Relaxed structures from a DFT study of one Sn atom on free-standing monolayer h-BN with a four-atom hole (one N and its three neighbours) whose 6 rim atoms are replaced by O

They can include metastable forms and reference structures, such as a clean host or a free molecule. Learned potentials proposed many of the starting structures, and made any amorphous part.

A slab (B33N29O6Sn), relaxed in r2SCAN+rVV10:
69
Lattice="14.9964 0 0 -7.4982 12.9873 0 0 0 14" pbc="T T F"
N -1.254 6.508 6.931
N 1.251 6.508 6.937
B -2.502 7.214 6.938
B -0.001 7.222 6.923
B 2.5 7.214 6.948
N -2.489 8.649 6.928
N 2.487 8.649 6.939
N -0.001 8.658 6.91
B -1.245 9.376 6.917
B 1.243 9.376 6.923
N -1.237 10.818 6.926
N 1.235 10.818 6.93
B -0.001 11.546 6.935
N 7.497 0.002 6.957
B 3.732 0.673 7.025
B 6.247 0.722 6.977
B 8.747 0.722 6.977
B 11.262 0.672 7.023
N 3.686 2.129 7.026
N 11.308 2.129 7.021
N 6.234 2.163 6.996
N 8.76 2.163 6.993
B 2.448 2.897 7.027
B 4.963 2.866 7.008
B 7.497 2.885 6.997
B 10.031 2.866 7.003
B 12.546 2.897 7.022
B -0.001 2.978 7.03
N -2.496 4.337 6.985
N 2.494 4.338 6.992
N 4.99 4.318 7.004
N 7.497 4.329 7.003
N 10.004 4.318 6.996
N -0.001 4.39 6.977
B 11.246 5.05 6.98
B -1.259 5.08 6.962
B 1.256 5.08 6.967
B 3.749 5.05 6.989
B 6.246 5.051 7.005
B 8.748 5.051 7
N 3.75 6.493 6.973
N 6.253 6.506 7.008
N 8.741 6.506 7.002
N 11.244 6.493 6.962
B 4.999 7.215 6.992
B 9.996 7.215 6.983
B 7.497 7.255 7.015
N -4.991 8.658 6.989
N 4.988 8.658 6.999
N 7.497 8.73 7.035
B -3.729 9.358 6.96
B 3.727 9.358 6.972
B 6.213 9.418 7.038
B 8.781 9.418 7.031
N -3.698 10.793 6.972
N 3.695 10.792 6.982
B -4.921 11.499 7.032
B -2.472 11.537 6.958
B 2.469 11.537 6.963
B 4.918 11.498 7.038
N -2.495 12.979 6.983
N 2.493 12.979 6.984
Sn -0.001 0 7.09
O -1.201 2.299 7.056
O 1.199 2.3 7.058
O -6.108 10.798 7.067
O 6.105 10.799 7.073
O -4.908 12.876 7.063
O 4.905 12.876 7.062

A slab (B33N29O6Sn), relaxed in r2SCAN+rVV10:
69
Lattice="14.9964 0 0 -7.4982 12.9873 0 0 0 14" pbc="T T F"
O 6.141 10.814 5.722
B 4.962 11.516 5.745
O 4.94 12.897 5.713
B 3.71 0.661 5.816
B 6.24 0.714 5.822
B 8.749 0.714 5.809
B 11.275 0.662 5.777
N 3.683 2.121 5.822
N 11.307 2.121 5.811
N 6.231 2.156 5.816
N 8.759 2.156 5.807
B 2.439 2.876 5.837
B 4.959 2.858 5.818
B 7.495 2.878 5.811
B 10.029 2.859 5.812
N -2.493 4.319 5.838
N 2.489 4.322 5.827
N 4.987 4.312 5.814
N 7.495 4.323 5.808
N 10.004 4.311 5.815
N -0.003 4.354 5.832
B 3.744 5.042 5.818
B 6.243 5.047 5.808
B 8.747 5.047 5.809
B 11.247 5.04 5.823
B -1.254 5.06 5.84
B 1.251 5.061 5.826
N -1.254 6.494 5.831
N 1.249 6.495 5.821
N 3.749 6.487 5.811
N 6.251 6.502 5.798
N 8.74 6.502 5.803
N 11.243 6.485 5.818
B -2.504 7.208 5.827
B -0.002 7.212 5.828
B 2.499 7.209 5.816
B 4.998 7.216 5.8
B 9.993 7.215 5.81
B 7.495 7.255 5.794
N -2.496 8.646 5.829
N 2.491 8.647 5.814
N -4.998 8.659 5.807
N -0.003 8.651 5.829
N 4.993 8.661 5.787
N 7.496 8.727 5.778
B -3.74 9.364 5.821
B -1.249 9.371 5.832
B 1.244 9.371 5.822
B 3.735 9.365 5.797
B 6.219 9.432 5.763
B 8.773 9.432 5.79
O -6.147 10.813 5.783
N -3.725 10.801 5.823
N -1.245 10.813 5.832
N 1.24 10.813 5.818
N 3.72 10.802 5.785
B -4.968 11.519 5.803
B -2.489 11.532 5.828
B -0.003 11.539 5.825
B 2.482 11.532 5.8
O -4.946 12.894 5.795
N -2.507 12.974 5.824
N -0.003 12.983 5.821
N 2.5 12.974 5.791
O 1.2 2.252 5.86
B 0.013 2.929 5.893
B 12.543 2.879 5.876
O -1.201 2.242 5.966
Sn 13.965 1.032 8.287

A slab (B33N29O6Sn), relaxed in r2SCAN+rVV10:
69
Lattice="14.9964 0 0 -7.4982 12.9873 0 0 0 14" pbc="T T F"
O -6.16 10.805 5.719
B -4.981 11.507 5.746
O -4.958 12.888 5.71
B 3.703 0.653 5.784
B 6.228 0.706 5.821
B 8.738 0.705 5.834
B 11.268 0.653 5.825
N 3.67 2.113 5.822
N 6.218 2.148 5.817
N 8.747 2.148 5.826
N 11.294 2.113 5.833
B 10.019 2.85 5.829
B 4.948 2.85 5.823
B 7.483 2.869 5.821
N -0.016 4.346 5.848
N 4.973 4.303 5.825
N 7.482 4.315 5.816
N 9.991 4.303 5.824
N 12.488 4.314 5.841
B 3.731 5.032 5.834
B 6.231 5.038 5.817
B 8.734 5.038 5.815
B 11.234 5.033 5.83
B -1.27 5.052 5.841
N -1.268 6.487 5.837
N 1.235 6.485 5.847
N 3.734 6.476 5.829
N 6.238 6.493 5.809
N 8.726 6.494 5.804
N 11.229 6.479 5.822
B -2.518 7.201 5.83
B -0.017 7.204 5.844
B 2.485 7.199 5.84
B 4.984 7.206 5.817
B 7.482 7.246 5.798
B 9.979 7.207 5.808
N -2.51 8.639 5.827
N -0.017 8.642 5.845
N 2.477 8.637 5.841
N 4.979 8.651 5.813
N 7.482 8.719 5.779
N 9.984 8.652 5.793
B -3.754 9.357 5.806
B -1.263 9.363 5.837
B 1.23 9.363 5.846
B 3.721 9.356 5.83
B 6.205 9.424 5.791
B 8.758 9.424 5.765
N -3.739 10.794 5.793
N -1.259 10.805 5.832
N 1.226 10.804 5.845
N 3.706 10.792 5.832
O 6.128 10.804 5.781
B -2.502 11.523 5.811
B -0.016 11.531 5.839
B 2.47 11.523 5.839
B 4.949 11.51 5.806
O 4.927 12.885 5.799
N -2.519 12.966 5.802
N -0.016 12.974 5.833
N 2.488 12.966 5.835
O -1.219 2.243 5.88
B -0.032 2.921 5.912
B 2.434 2.87 5.892
B 12.538 2.867 5.853
N 2.474 4.31 5.853
B 1.236 5.051 5.855
O 1.182 2.234 5.988
Sn 1.02 0.979 8.29
